Relaxed structures: Pnma SnS(100) on I4/mmm Bi2O2Se(101)

3 cells of SnS(100) on 2 of Bi2O2Se(101), with [010] along [010]; the film is strained by −2.0% and −3.4% in the plane and +2.1% along its normal. The learned potential PET-MAD placed the film on the substrate, for up to three pairs of terminations. DFT then relaxed up to 6 Å on each side of the interface, with the rest of the substrate held and the rest of the film rigid, and the same atoms of each slab alone.

The interface (24 Bi, 24 O, 24 S, 12 Se and 24 Sn atoms), relaxed in r2SCAN+rVV10:
108
Lattice="3.8845 0 0 0 12.8263 0 0 0 57.6" pbc="T T F"
Bi 3.869 1.358 7.112
Bi 1.927 7.771 7.112
O 1.941 2.593 7.288
O 3.883 9.007 7.288
Se 0.006 5.836 8.212
Se 1.948 12.25 8.212
O 3.884 2.232 9.091
O 1.942 8.645 9.091
Bi 1.94 3.426 9.3
Bi 3.882 9.839 9.3
Bi 3.884 0.46 10.686
Bi 1.941 6.873 10.686
O 1.942 1.754 10.971
O 0 8.167 10.971
Se 0 4.706 11.892
Se 1.942 11.119 11.892
O 0 1.205 12.817
O 1.942 7.618 12.817
Bi 1.942 2.407 13.199
Bi 0 8.82 13.199
Bi 1.942 5.828 14.286
Bi 0 12.241 14.286
O 1.942 0.617 14.668
O 0 7.03 14.668
Se 0 3.529 15.594
Se 1.942 9.942 15.594
O 0 0.029 16.519
O 1.942 6.442 16.519
Bi 1.942 1.231 16.901
Bi 0 7.644 16.901
Bi 1.942 4.652 17.989
Bi 0 11.065 17.989
O 0 5.854 18.37
O 1.942 12.267 18.37
Se 0 2.353 19.296
Se 1.942 8.766 19.296
O 1.942 5.265 20.222
O 0 11.678 20.222
Bi 1.942 0.054 20.603
Bi 0 6.467 20.603
Bi 1.942 3.475 21.691
Bi 0 9.888 21.691
O 0 4.677 22.073
O 1.942 11.09 22.073
Se 3.884 1.155 22.975
Se 1.941 7.585 22.988
O 1.942 4.133 23.93
O 3.884 10.521 23.925
Bi 0.001 5.41 24.204
Bi 1.943 11.79 24.221
Bi 1.943 2.485 25.559
Bi 0.001 8.832 25.593
O 0.001 3.629 25.766
O 1.942 10.029 25.863
Se 1.94 6.531 26.672
Se 3.884 12.779 26.704
O 1.941 3.314 27.561
Bi 0.001 4.499 27.811
O 3.881 9.461 27.793
Bi 1.949 10.974 27.861
Sn 3.882 7.926 29.385
S 1.939 9.313 30.532
Sn 3.883 11.901 30.564
Sn 3.882 3.224 30.675
S 1.94 4.99 30.823
S 1.94 0.799 30.857
S 3.882 7.247 32.961
S 3.882 11.336 33.007
S 3.882 2.815 33.182
Sn 1.941 9.451 33.234
Sn 1.94 5.581 33.389
Sn 1.94 1.044 33.497
Sn 3.884 0.16 36.104
Sn 3.884 4.435 36.104
Sn 3.884 8.71 36.104
S 1.939 2.697 36.465
S 1.939 6.973 36.465
S 1.939 11.248 36.465
S 3.879 0.557 38.715
S 3.879 4.833 38.715
S 3.879 9.108 38.715
Sn 1.937 2.297 39.074
Sn 1.937 6.572 39.074
Sn 1.937 10.848 39.074
Sn 3.873 3.246 41.795
Sn 3.873 7.522 41.795
Sn 3.873 11.797 41.795
S 1.934 0.707 42.173
S 1.934 4.982 42.173
S 1.934 9.258 42.173
S 3.875 2.845 44.404
S 3.875 7.121 44.404
S 3.875 11.396 44.404
Sn 1.932 1.107 44.782
Sn 1.932 5.383 44.782
Sn 1.932 9.658 44.782
Sn 3.873 0.263 47.548
Sn 3.873 4.538 47.548
Sn 3.873 8.814 47.548
S 1.931 2.78 47.911
S 1.931 7.055 47.911
S 1.931 11.331 47.911
S 3.87 0.652 50.111
S 3.87 4.928 50.111
S 3.87 9.203 50.111
Sn 1.929 2.429 50.492
Sn 1.929 6.704 50.492
Sn 1.929 10.98 50.492

The strained slab of Pnma SnS(100) alone (24 S and 24 Sn atoms), relaxed in r2SCAN+rVV10:
48
Lattice="3.8845 0 0 0 12.8263 0 0 0 33.6" pbc="T T F"
Sn 3.879 3.18 6.753
Sn 3.879 7.455 6.753
Sn 3.878 11.731 6.754
S 1.936 0.672 7.152
S 1.937 4.947 7.152
S 1.936 9.222 7.152
S 3.881 2.819 9.327
S 3.881 7.096 9.327
S 3.881 11.37 9.328
Sn 1.939 1.056 9.725
Sn 1.939 5.333 9.724
Sn 1.939 9.607 9.725
Sn 0 0.197 12.464
Sn 0 4.472 12.464
Sn 0 8.747 12.464
S 1.939 2.734 12.825
S 1.939 7.01 12.825
S 1.939 11.285 12.825
S 3.879 0.594 15.075
S 3.879 4.87 15.075
S 3.879 9.145 15.075
Sn 1.937 2.334 15.434
Sn 1.937 6.609 15.434
Sn 1.937 10.884 15.434
Sn 3.873 3.283 18.155
Sn 3.873 7.559 18.155
Sn 3.873 11.834 18.155
S 1.935 0.744 18.533
S 1.935 5.019 18.533
S 1.935 9.295 18.533
S 3.875 2.882 20.764
S 3.875 7.158 20.764
S 3.875 11.433 20.764
Sn 1.932 1.144 21.142
Sn 1.932 5.42 21.142
Sn 1.932 9.695 21.142
Sn 3.874 0.3 23.908
Sn 3.874 4.575 23.908
Sn 3.874 8.851 23.908
S 1.931 2.816 24.271
S 1.931 7.092 24.271
S 1.931 11.367 24.271
S 3.871 0.689 26.471
S 3.871 4.965 26.471
S 3.871 9.24 26.471
Sn 1.929 2.466 26.852
Sn 1.929 6.741 26.852
Sn 1.929 11.017 26.852
